Relaxed crystal structures

CdB7N7 (P-6), relaxed in r2SCAN+D4:
{"group": "P-6", "cell": {"a": 6.61, "c": 6.662}, "sites": [["Cd", "1b", 0, 0, 0.5], ["B", "3j", 0.1906, 0.2383, 0], ["B", "3j", 0.4764, 0.0953, 0], ["B", "1c", "1/3", "2/3", 0], ["N", "3j", 0.2381, 0.0476, 0], ["N", "3j", 0.5238, 0.9048, 0], ["N", "1e", "2/3", "1/3", 0]]}

CdB21N21 (P-6), relaxed in r2SCAN+D4:
{"group": "P-6", "cell": {"a": 6.611, "c": 13.223}, "sites": [["Cd", "1b", 0, 0, 0.5], ["N", "3j", 0.1905, 0.2381, 0], ["N", "3j", 0.4762, 0.0952, 0], ["N", "1c", "1/3", "2/3", 0], ["B", "3j", 0.2381, 0.0476, 0], ["B", "3j", 0.5238, 0.9048, 0], ["B", "1e", "2/3", "1/3", 0], ["B", "6l", 0.1905, 0.2382, 0.2498], ["B", "6l", 0.4763, 0.0953, 0.2504], ["B", "2h", "1/3", "2/3", 0.2507], ["N", "6l", 0.2381, 0.0476, 0.2496], ["N", "6l", 0.5238, 0.9048, 0.2506], ["N", "2i", "2/3", "1/3", 0.2508]]}

CdB21N21 (P-6), relaxed in r2SCAN+D4:
{"group": "P-6", "cell": {"a": 6.609, "c": 13.425}, "sites": [["Cd", "1b", 0, 0, 0.5], ["B", "3j", 0.2381, 0.1904, 0], ["B", "3j", 0.0953, 0.4762, 0], ["N", "1c", "1/3", "2/3", 0], ["N", "3j", 0.0479, 0.2382, 0], ["N", "3j", 0.9047, 0.5238, 0], ["B", "1e", "2/3", "1/3", 0], ["B", "6l", 0.1905, 0.2382, 0.2535], ["B", "6l", 0.4763, 0.0953, 0.2537], ["B", "2h", "1/3", "2/3", 0.2538], ["N", "6l", 0.2382, 0.0478, 0.2534], ["N", "6l", 0.5238, 0.9047, 0.2538], ["N", "2i", "2/3", "1/3", 0.2538]]}

CdB26N26 (P321), relaxed in r2SCAN+D4:
{"group": "P321", "cell": {"a": 9.008, "c": 9.832}, "sites": [["Cd", "1b", 0, 0, 0.5], ["B", "6g", 0.1282, 0.1796, 0.1716], ["B", "6g", 0.3591, 0.1026, 0.1735], ["B", "6g", 0.5898, 0.0257, 0.1743], ["B", "6g", 0.2821, 0.7949, 0.1742], ["B", "2d", "2/3", "1/3", 0.1743], ["N", "6g", 0.8718, 0.8204, 0.1712], ["N", "6g", 0.6411, 0.8975, 0.1735], ["N", "6g", 0.4102, 0.9743, 0.1748], ["N", "6g", 0.718, 0.2052, 0.1743], ["N", "2d", "1/3", "2/3", 0.1745]]}

ZnB28N28 (P321), relaxed in r2SCAN+D4:
{"group": "P321", "cell": {"a": 6.61, "c": 16.361}, "sites": [["Zn", "1b", 0, 0, 0.5], ["N", "6g", 0.1904, 0.2382, 0.1041], ["N", "6g", 0.4762, 0.0953, 0.1037], ["N", "2d", "1/3", "2/3", 0.1036], ["B", "6g", 0.2381, 0.0477, 0.1041], ["B", "6g", 0.5238, 0.9047, 0.1038], ["B", "2d", "2/3", "1/3", 0.1036], ["B", "6g", 0.1905, 0.2382, 0.3059], ["B", "6g", 0.4763, 0.0953, 0.3063], ["B", "2d", "1/3", "2/3", 0.3066], ["N", "6g", 0.2381, 0.0476, 0.3056], ["N", "6g", 0.5238, 0.9048, 0.3066], ["N", "2d", "2/3", "1/3", 0.3066]]}

ZnB28N28 (P321), relaxed in r2SCAN+D4:
{"group": "P321", "cell": {"a": 6.609, "c": 16.563}, "sites": [["Zn", "1b", 0, 0, 0.5], ["B", "6g", 0.2382, 0.1904, 0.1026], ["B", "6g", 0.0953, 0.4762, 0.1026], ["N", "2d", "1/3", "2/3", 0.1027], ["N", "6g", 0.048, 0.2382, 0.1026], ["N", "6g", 0.9047, 0.5238, 0.1027], ["B", "2d", "2/3", "1/3", 0.1027], ["B", "6g", 0.1905, 0.2382, 0.3081], ["B", "6g", 0.4763, 0.0953, 0.3083], ["B", "2d", "1/3", "2/3", 0.3083], ["N", "6g", 0.2382, 0.0478, 0.308], ["N", "6g", 0.5238, 0.9047, 0.3084], ["N", "2d", "2/3", "1/3", 0.3083]]}

CdB21N21 (P3), relaxed in r2SCAN+D4:
{"group": "P3", "cell": {"a": 6.61, "c": 13.326}, "sites": [["Cd", "1a", 0, 0, 0.4963], ["N", "3d", 0.1904, 0.2382, 0.0003], ["N", "3d", 0.4762, 0.0953, -0.0004], ["N", "1b", "1/3", "2/3", -0.0005], ["B", "3d", 0.2381, 0.0477, 0.0002], ["B", "3d", 0.5238, 0.9047, -0.0002], ["B", "1c", "2/3", "1/3", -0.0005], ["B", "3d", 0.1905, 0.2382, 0.2479], ["B", "3d", 0.4763, 0.0953, 0.2485], ["B", "1b", "1/3", "2/3", 0.2488], ["N", "3d", 0.2381, 0.0476, 0.2477], ["N", "3d", 0.5238, 0.9048, 0.2488], ["N", "1c", "2/3", "1/3", 0.2489], ["N", "3d", 0.2382, 0.1904, 0.7447], ["N", "3d", 0.0953, 0.4762, 0.7442], ["N", "1c", "2/3", "1/3", 0.7442], ["B", "3d", 0.0477, 0.2382, 0.7445], ["B", "3d", 0.9047, 0.5237, 0.7443], ["B", "1b", "1/3", "2/3", 0.7442]]}
